Relaxed surfaces of Te3SbSc (R3m)

Miller indices refer to the conventional cell with roughly a = 4.2 Å, c = 30.7 Å. A slab's termination, or an adsorbate's site, needn't be the most stable one. Unless it was free, the lattice is the bulk crystal's, which may come from another functional.

A (0001) slab (2 Sb, 2 Sc and 6 Te atoms), relaxed in r2SCAN with the first 4 atoms held:
10
Lattice="4.2274 0 0 -2.1137 3.661 0 0 0 32.4465" pbc="T T F"
Sb 0 0 12.918
Te 2.114 1.22 14.59
Te 0 2.441 17.856
Sc 0 0 19.367
Te 0 0 7.507
Sc 2.114 1.22 8.977
Te 0 2.441 10.835
Te 2.114 1.22 21.208
Sb 0 2.441 23.296
Te 0 0 24.974

A (11-20) slab (6 Sb, 6 Sc and 18 Te atoms), relaxed in r2SCAN with the first 10 atoms held:
30
Lattice="7.322 0 0 2.4407 10.4063 0 0 0 25.4684" pbc="T T F"
Sb 4.881 2.1 11.677
Te 2.441 3.772 11.677
Te 7.322 7.038 11.677
Sc 4.881 8.549 11.677
Te 2.441 10.36 11.677
Sb 1.22 2.1 13.791
Te 6.102 3.772 13.791
Te 3.661 7.038 13.791
Sc 8.542 8.549 13.791
Te 6.102 10.36 13.791
Te 7.232 7.162 7.217
Te 2.352 3.559 7.332
Te 2.649 10.184 7.416
Sb 4.604 1.993 7.479
Sc 4.903 8.442 7.85
Sb 1.128 1.892 9.31
Te 6.066 3.594 9.321
Sc 8.567 8.415 9.362
Te 6.253 10.354 9.501
Te 3.658 6.844 9.697
Te 7.319 6.844 15.771
Te 2.592 10.354 15.968
Te 2.405 3.594 16.148
Sc 4.906 8.415 16.107
Sb 4.789 1.892 16.158
Sc 8.564 8.442 17.619
Sb 0.943 1.993 17.989
Te 6.013 3.559 18.136
Te 6.31 10.184 18.052
Te 3.571 7.162 18.251

A (0 1 -1 11) slab (6 Sb, 6 Sc and 18 Te atoms), relaxed in r2SCAN with the first 14 atoms held:
30
Lattice="4.2274 0 0 2.1137 16.9849 0 0 0 28.7675" pbc="T T F"
Sb 4.227 7.662 11.771
Te 2.114 15.51 11.936
Te 2.114 9.651 12.345
Sc 2.114 0.415 12.382
Te 4.227 2.489 13.066
Sb 2.114 4.769 14.014
Te 4.227 12.617 14.179
Te 4.227 6.758 14.588
Sc 2.114 14.507 14.625
Te 4.227 16.581 15.309
Sb 4.227 1.875 16.258
Te 2.114 9.723 16.422
Te 2.114 3.864 16.831
Sc 4.227 11.613 16.868
Te 4.227 4.378 7.451
Sc 2.114 6.171 8.265
Te 4.227 8.159 8.633
Sb 2.114 10.752 9.623
Te 2.114 1.349 9.691
Sc 4.227 3.238 10.067
Te 4.227 12.6 10.053
Te 2.114 5.261 10.945
Te 2.114 13.681 17.716
Sb 4.227 16.08 18.538
Sc 2.114 8.665 19.028
Te 4.227 1.04 19.121
Te 4.227 6.875 19.056
Te 4.227 10.782 19.796
Sb 2.114 12.995 20.516
Te 4.227 14.998 21.23

A (01-18) slab (6 Sb, 6 Sc and 18 Te atoms), relaxed in r2SCAN with the first 10 atoms held:
30
Lattice="4.2274 0 0 0 14.2689 0 0 0 29.5752" pbc="T T F"
Te 0 0.123 12.79
Sc 2.114 2.06 12.934
Te 0 4.215 13.282
Sb 2.114 6.616 13.861
Te 0 8.67 14.115
Te 2.114 11.887 15.46
Sc 0 13.824 15.604
Te 2.114 1.711 15.952
Sb 0 4.111 16.531
Te 2.114 6.166 16.785
Te 0 5.042 7.38
Sc 2.114 6.922 7.892
Te 0 8.998 7.866
Sb 2.114 11.847 8.386
Te 0 13.726 8.63
Te 2.114 2.491 10.11
Sc 0 4.412 10.191
Te 2.114 6.531 10.674
Sb 0 9.039 10.88
Te 2.114 11.078 11.185
Te 0 9.233 17.877
Sc 2.114 11.105 18.27
Te 0 13.28 18.736
Sb 2.114 1.676 19.18
Te 0 3.686 19.525
Sc 0 8.557 20.608
Te 2.114 6.736 20.813
Te 2.114 10.679 21.226
Sb 0 13.104 21.585
Te 2.114 0.878 22.015
